Relaxed structures: Fm-3m Ni(111) on Fm-3m TaN(100)

9 cells of Ni(111) on 5 of TaN(100), with [1-21] along [001]; the film is strained by +3.3% and −0.6% in the plane and −1.5% along its normal. The learned potential PET-MAD placed the film on the substrate, for up to three pairs of terminations. DFT then relaxed up to 6 Å on each side of the interface, with the rest of the substrate held and the rest of the film rigid, and the same atoms of each slab alone.

The interface (30 N, 54 Ni and 30 Ta atoms), relaxed in r2SCAN+rVV10:
114
Lattice="3.1032 3.1032 0 -9.3095 6.2063 0 0 0 38.4" pbc="T T F"
N -3.381 3.003 7.387
N -0.277 3.003 7.387
N 2.826 3.003 7.387
N -6.484 6.106 7.387
N -3.381 6.106 7.387
Ta -1.831 1.448 7.748
Ta 1.273 1.448 7.748
Ta -4.934 4.551 7.748
Ta -1.831 4.551 7.748
Ta -4.934 7.654 7.748
Ta -3.341 3.025 9.673
Ta -0.238 3.025 9.673
Ta 2.865 3.025 9.673
Ta -6.444 6.128 9.673
Ta -3.341 6.128 9.673
N -1.789 1.476 9.925
N 1.314 1.476 9.925
N -4.892 4.58 9.925
N -1.789 4.58 9.925
N -4.892 7.683 9.925
N -3.404 3.011 11.928
N -0.301 3.011 11.928
N 2.802 3.011 11.928
N -6.507 6.114 11.928
N -3.404 6.114 11.928
Ta -1.844 1.462 12.139
Ta 1.259 1.462 12.139
Ta -4.947 4.565 12.139
Ta -1.844 4.565 12.139
Ta -4.947 7.668 12.139
N 1.466 1.516 14.23
Ta -0.382 2.896 14.221
Ta -3.276 3.121 14.223
Ta 2.836 3.226 14.184
N -5.111 4.294 14.231
N 1.007 4.392 14.234
N -1.663 4.726 14.215
Ta -3.493 6.001 14.222
Ta -6.279 6.115 14.189
N -4.889 7.848 14.231
Ta -1.743 1.535 16.345
Ta 1.167 1.522 16.338
Ta -4.866 4.654 16.343
Ta -4.878 7.561 16.339
N 2.847 2.991 16.438
Ta -1.879 4.511 16.355
N -6.512 6.137 16.437
N -3.422 2.976 16.491
N -0.234 3.121 16.523
N -3.275 6.158 16.522
N -1.773 1.504 18.447
N 1.287 1.474 18.423
N -4.895 4.622 18.445
N -4.92 7.685 18.422
N -1.842 4.554 18.461
Ta -3.399 3 18.995
Ta 2.839 3.022 19.003
Ta -0.226 3.073 19.007
Ta -6.473 6.136 19.005
Ta -3.325 6.166 19.005
Ni -0.855 2.102 21.129
Ni 1.524 2.826 21.121
Ni -2.593 3.851 21.12
Ni -0.184 4.547 21.124
Ni -6.712 4.854 21.119
Ni -4.337 5.585 21.128
Ni -1.886 6.251 21.126
Ni -8.417 6.581 21.116
Ni -6.063 7.332 21.115
Ni -0.534 0.713 23.139
Ni -2.259 2.453 23.131
Ni -3.986 4.179 23.132
Ni -5.725 5.902 23.139
Ni -7.439 7.629 23.141
Ni -5.013 8.307 23.139
Ni 0.138 3.135 23.151
Ni -1.569 4.866 23.152
Ni -3.3 6.574 23.151
Ni 0.477 1.74 25.124
Ni -3.658 2.775 25.122
Ni -1.249 3.466 25.131
Ni 1.167 4.152 25.112
Ni -5.385 4.498 25.113
Ni -2.968 5.184 25.13
Ni -7.111 6.225 25.127
Ni -4.693 6.911 25.123
Ni -6.415 8.632 25.126
Ni -0.922 2.063 27.111
Ni 1.492 2.753 27.111
Ni -2.646 3.787 27.111
Ni -0.232 4.477 27.111
Ni -6.783 4.822 27.111
Ni -4.37 5.511 27.111
Ni -1.956 6.201 27.111
Ni -8.507 6.546 27.111
Ni -6.094 7.235 27.111
Ni -0.577 0.684 29.084
Ni -2.301 2.408 29.084
Ni 0.113 3.098 29.084
Ni -4.025 4.132 29.084
Ni -1.611 4.822 29.084
Ni -5.749 5.856 29.084
Ni -3.335 6.545 29.084
Ni -7.473 7.58 29.084
Ni -5.059 8.27 29.084
Ni 0.458 1.718 31.057
Ni -3.68 2.753 31.057
Ni -1.266 3.442 31.057
Ni 1.147 4.132 31.057
Ni -5.404 4.477 31.057
Ni -2.99 5.166 31.057
Ni -7.128 6.201 31.057
Ni -4.714 6.89 31.057
Ni -6.438 8.614 31.057

The slab of Fm-3m TaN(100) alone (30 N and 30 Ta atoms), relaxed in r2SCAN+rVV10:
60
Lattice="3.1032 3.1032 0 -9.3095 6.2063 0 0 0 25.6" pbc="T T F"
N -3.381 3.003 7.038
N -0.277 3.003 7.038
N 2.826 3.003 7.038
N -6.484 6.106 7.038
N -3.381 6.106 7.038
Ta -1.831 1.448 7.4
Ta 1.273 1.448 7.4
Ta -4.934 4.551 7.4
Ta -1.831 4.551 7.4
Ta -4.934 7.654 7.4
Ta -3.341 3.025 9.325
Ta -0.238 3.025 9.325
Ta 2.865 3.025 9.325
Ta -6.444 6.128 9.325
Ta -3.341 6.128 9.325
N -1.789 1.476 9.576
N 1.314 1.476 9.576
N -4.892 4.58 9.576
N -1.789 4.58 9.576
N -4.892 7.683 9.576
N -3.404 3.011 11.579
N -0.301 3.011 11.579
N 2.802 3.011 11.579
N -6.507 6.114 11.579
N -3.404 6.114 11.579
Ta -1.844 1.462 11.791
Ta 1.259 1.462 11.791
Ta -4.947 4.565 11.791
Ta -1.844 4.565 11.791
Ta -4.947 7.668 11.791
Ta 0.027 0.088 13.753
Ta -3.081 3.194 13.752
Ta 0.025 3.191 13.755
Ta -6.187 6.297 13.754
Ta -3.077 6.295 13.754
N -1.54 1.633 14.042
N 1.564 1.635 14.046
N -4.643 4.739 14.044
N -1.538 4.736 14.044
N -4.642 7.838 14.044
N -0.055 0.038 16.026
N -3.157 3.138 16.025
N -0.06 3.136 16.027
N -6.264 6.238 16.028
N -3.159 6.244 16.027
Ta -1.614 1.59 16.245
Ta 1.493 1.597 16.247
Ta -4.71 4.695 16.247
Ta -1.611 4.698 16.247
Ta -4.717 7.797 16.246
Ta 0.041 0.136 18.167
Ta -3.07 3.244 18.166
Ta 0.038 3.243 18.167
Ta -3.068 6.348 18.168
Ta -6.171 6.351 18.167
N -1.526 1.683 18.562
N 1.577 1.684 18.57
N -4.631 4.787 18.567
N -1.527 4.786 18.567
N -4.627 7.891 18.568

The strained slab of Fm-3m Ni(111) alone (54 Ni atoms), relaxed in r2SCAN+rVV10:
54
Lattice="3.1032 3.1032 0 -9.3095 6.2063 0 0 0 23.04" pbc="T T F"
Ni -0.875 2.115 6.587
Ni 1.539 2.804 6.587
Ni -2.599 3.839 6.587
Ni -0.185 4.528 6.587
Ni -6.736 4.873 6.587
Ni -4.323 5.563 6.587
Ni -1.909 6.252 6.587
Ni -8.46 6.597 6.587
Ni -6.047 7.287 6.587
Ni -0.538 0.725 8.545
Ni -2.262 2.449 8.545
Ni 0.152 3.139 8.545
Ni -3.986 4.173 8.545
Ni -1.572 4.862 8.545
Ni -5.71 5.897 8.545
Ni -3.296 6.587 8.545
Ni -7.434 7.621 8.545
Ni -5.02 8.31 8.545
Ni 0.494 1.756 10.522
Ni -3.644 2.79 10.522
Ni -1.23 3.48 10.522
Ni 1.183 4.17 10.522
Ni -5.368 4.514 10.522
Ni -2.954 5.204 10.522
Ni -7.092 6.238 10.522
Ni -4.678 6.928 10.522
Ni -6.402 8.652 10.522
Ni -0.89 2.099 12.507
Ni 1.524 2.789 12.507
Ni -2.614 3.823 12.507
Ni -0.2 4.513 12.507
Ni -6.751 4.858 12.507
Ni -4.338 5.547 12.507
Ni -1.924 6.237 12.507
Ni -8.475 6.582 12.507
Ni -6.061 7.271 12.507
Ni -0.545 0.72 14.48
Ni -2.269 2.444 14.48
Ni 0.145 3.134 14.48
Ni -3.993 4.168 14.48
Ni -1.579 4.858 14.48
Ni -5.717 5.892 14.48
Ni -3.303 6.582 14.48
Ni -7.441 7.616 14.48
Ni -5.027 8.306 14.48
Ni 0.49 1.755 16.453
Ni -3.648 2.789 16.453
Ni -1.234 3.479 16.453
Ni 1.179 4.168 16.453
Ni -5.372 4.513 16.453
Ni -2.958 5.202 16.453
Ni -7.096 6.237 16.453
Ni -4.682 6.926 16.453
Ni -6.406 8.65 16.453
